Relaxed point defects in Hf3Be5Cu (P-62m)

Each is one defect in a periodic cell, named by the atoms that it adds and removes. Nearby atoms may have rearranged, and its site needn't be the most stable one. Unless it was free, the lattice is the bulk crystal's, which may come from another functional.

One Hf vacancy (Be45Cu9Hf26), relaxed in r2SCAN:
80
Lattice="0 0 9.4858 9.964 5.7527 0 -9.964 5.7527 0" pbc="T T T"
Hf 4.393 3.86 0.001
Cu -5.856 5.751 0.025
Hf 4.393 7.642 0.001
Be -3.33 1.935 1.49
Be -1.149 1.973 1.498
Be -4.488 3.833 1.493
Be 5.585 5.751 1.548
Cu 9.947 5.751 1.508
Be -4.488 7.67 1.493
Be -1.149 9.53 1.498
Be -3.33 9.567 1.49
Be -0.01 3.832 1.56
Be 2.175 3.786 1.559
Be -6.659 3.853 1.584
Be -7.719 5.751 1.578
Be -1.057 5.751 1.564
Be -6.659 7.65 1.584
Be -0.01 7.67 1.56
Be 2.175 7.716 1.559
Cu -3.352 5.751 1.673
Cu 3.317 5.751 1.677
Hf -2.187 3.769 3.145
Hf 4.459 3.767 3.148
Hf 7.724 5.751 3.142
Hf -2.187 7.734 3.145
Hf 4.459 7.736 3.148
Hf 1.099 1.914 3.15
Hf -5.605 5.751 3.159
Hf 1.05 5.751 3.153
Hf 1.099 9.589 3.15
Cu -3.333 5.751 4.588
Be -3.319 1.931 4.742
Be -6.648 3.848 4.739
Be -4.447 3.809 4.744
Be -0.003 3.825 4.749
Be 2.199 3.774 4.735
Be -1.068 5.751 4.729
Cu 3.329 5.751 4.719
Be -6.648 7.655 4.739
Be -4.447 7.694 4.744
Be -0.003 7.678 4.749
Be 2.199 7.728 4.735
Be -3.319 9.572 4.742
Be -1.145 1.97 4.79
Be -7.691 5.751 4.782
Be 5.577 5.751 4.758
Cu 9.96 5.751 4.77
Be -1.145 9.532 4.79
Hf 1.125 1.938 6.332
Hf 4.453 3.753 6.327
Hf -2.229 3.867 6.313
Hf -5.499 5.751 6.322
Hf 1.08 5.751 6.304
Hf 7.701 5.751 6.335
Hf -2.229 7.636 6.313
Hf 4.453 7.75 6.327
Hf 1.125 9.564 6.332
Cu 3.322 5.751 7.811
Be -1.149 1.984 7.912
Be -0.016 3.842 7.888
Be 2.186 3.786 7.92
Be -6.631 3.873 7.918
Be -7.692 5.751 7.875
Be -1.006 5.751 7.88
Be 5.58 5.751 7.898
Cu 9.956 5.751 7.937
Be -6.631 7.629 7.918
Be -0.016 7.661 7.888
Be 2.186 7.717 7.92
Be -1.149 9.518 7.912
Be -3.326 1.965 7.972
Be -4.498 3.812 7.977
Be -4.498 7.691 7.977
Be -3.326 9.538 7.972
Hf 1.105 1.972 9.476
Hf -2.199 3.889 9.472
Hf 1.097 5.751 9.483
Hf 7.702 5.751 9.47
Hf -2.199 7.614 9.472
Hf 1.105 9.531 9.476

One Cu vacancy (Be45Cu8Hf27), relaxed in r2SCAN:
80
Lattice="0 0 9.4858 9.964 5.7527 0 -9.964 5.7527 0" pbc="T T T"
Hf 1.077 1.866 0.009
Hf 4.45 3.798 0.007
Hf 1.064 5.753 0.007
Hf 7.81 5.753 0.009
Hf 4.45 7.708 0.007
Hf 1.077 9.64 0.009
Be 3.301 1.91 1.581
Be -1.169 2.025 1.581
Be -4.454 3.79 1.581
Be 0.004 3.813 1.581
Be 2.171 3.761 1.581
Be 6.66 3.849 1.581
Be -7.626 5.753 1.581
Cu -3.321 5.753 1.581
Be -1.056 5.753 1.581
Cu 3.321 5.753 1.581
Be 5.621 5.753 1.581
Be -4.454 7.715 1.581
Be 0.004 7.692 1.581
Be 2.171 7.744 1.581
Be 6.66 7.656 1.581
Be -1.169 9.481 1.581
Be 3.301 9.596 1.581
Hf 1.077 1.866 3.153
Hf -2.204 3.817 3.171
Hf 4.45 3.798 3.154
Hf -5.556 5.753 3.171
Hf 1.064 5.753 3.154
Hf 7.81 5.753 3.153
Hf -2.204 7.688 3.171
Hf 4.45 7.708 3.154
Hf 1.077 9.64 3.153
Be 3.315 1.922 4.726
Be -1.132 1.961 4.733
Be -4.458 3.784 4.742
Be 0.007 3.831 4.726
Be 2.18 3.777 4.661
Be 6.642 3.843 4.726
Be -7.699 5.753 4.733
Be -1.048 5.753 4.742
Cu 3.321 5.753 4.697
Be 5.603 5.753 4.661
Be -4.458 7.722 4.742
Be 0.007 7.674 4.726
Be 2.18 7.729 4.661
Be 6.642 7.663 4.726
Be -1.132 9.544 4.733
Be 3.315 9.584 4.726
Cu -3.321 5.753 4.789
Cu 0 0 4.923
Hf 1.149 1.99 6.324
Hf -2.188 3.79 6.324
Hf 4.426 3.84 6.324
Hf -5.588 5.753 6.324
Hf 1.112 5.753 6.324
Hf 7.666 5.753 6.324
Hf -2.188 7.716 6.324
Hf 4.426 7.666 6.324
Hf 1.149 9.516 6.324
Cu 0 0 7.725
Be 3.315 1.922 7.922
Be -1.132 1.961 7.915
Be -4.458 3.784 7.905
Be 0.007 3.831 7.922
Be 6.642 3.843 7.922
Be -7.699 5.753 7.915
Cu -3.321 5.753 7.859
Be -1.048 5.753 7.905
Be -4.458 7.722 7.905
Be 0.007 7.674 7.922
Be 6.642 7.663 7.922
Be -1.132 9.544 7.915
Be 3.315 9.584 7.922
Be 2.18 3.777 7.987
Cu 3.321 5.753 7.951
Be 5.603 5.753 7.987
Be 2.18 7.729 7.987
Hf -2.204 3.817 9.477
Hf -5.556 5.753 9.477
Hf -2.204 7.688 9.477

One Be vacancy (Be44Cu9Hf27), relaxed in r2SCAN:
80
Lattice="0 0 9.4858 9.964 5.7527 0 -9.964 5.7527 0" pbc="T T T"
Hf -2.19 3.787 0.008
Hf -5.672 5.753 0.009
Hf -2.19 7.718 0.008
Be -1.101 1.967 1.581
Be 3.349 2.011 1.581
Be -4.467 3.806 1.581
Be 0.005 3.835 1.581
Be 2.174 3.792 1.581
Be 6.651 3.844 1.581
Cu -9.924 5.753 1.581
Cu -3.352 5.753 1.581
Be -1.069 5.753 1.581
Cu 3.325 5.753 1.581
Be 5.603 5.753 1.581
Be -4.467 7.7 1.581
Be 0.005 7.671 1.581
Be 2.174 7.714 1.581
Be 6.651 7.661 1.581
Be -1.101 9.538 1.581
Be 3.349 9.495 1.581
Hf 1.141 1.952 3.174
Hf -2.19 3.787 3.154
Hf 4.438 3.82 3.176
Hf -5.672 5.753 3.153
Hf 1.087 5.753 3.164
Hf 7.733 5.753 3.169
Hf -2.19 7.718 3.154
Hf 4.438 7.685 3.176
Hf 1.141 9.553 3.174
Cu -3.342 5.753 4.579
Be -3.31 1.919 4.735
Be -1.13 1.976 4.747
Be -4.454 3.79 4.719
Be -0.004 3.839 4.714
Cu -9.941 5.753 4.718
Be -1.065 5.753 4.707
Be -4.454 7.715 4.719
Be -0.004 7.666 4.714
Be -1.13 9.53 4.747
Be -3.31 9.586 4.735
Be 3.32 1.918 4.761
Be -6.644 3.835 4.761
Be 2.181 3.801 4.777
Cu 3.323 5.753 4.776
Be 5.601 5.753 4.779
Be 2.181 7.704 4.777
Be -7.684 5.753 4.97
Hf 1.091 1.988 6.324
Hf 4.463 3.784 6.324
Hf -2.207 3.858 6.324
Hf -5.446 5.753 6.324
Hf 1.024 5.753 6.324
Hf 7.749 5.753 6.324
Hf -2.207 7.647 6.324
Hf 4.463 7.722 6.324
Hf 1.091 9.518 6.324
Be -7.684 5.753 7.678
Be -3.31 1.919 7.913
Be 3.32 1.918 7.887
Be -1.13 1.976 7.9
Be -6.644 3.835 7.887
Be -4.454 3.79 7.929
Be -0.004 3.839 7.934
Be 2.181 3.801 7.871
Cu -9.941 5.753 7.93
Be -1.065 5.753 7.941
Cu 3.323 5.753 7.872
Be 5.601 5.753 7.869
Be -4.454 7.715 7.929
Be -0.004 7.666 7.934
Be 2.181 7.704 7.871
Be -1.13 9.53 7.9
Be -3.31 9.586 7.913
Cu -3.342 5.753 8.069
Hf 1.141 1.952 9.474
Hf 4.438 3.82 9.471
Hf 1.087 5.753 9.484
Hf 7.733 5.753 9.478
Hf 4.438 7.685 9.471
Hf 1.141 9.553 9.474
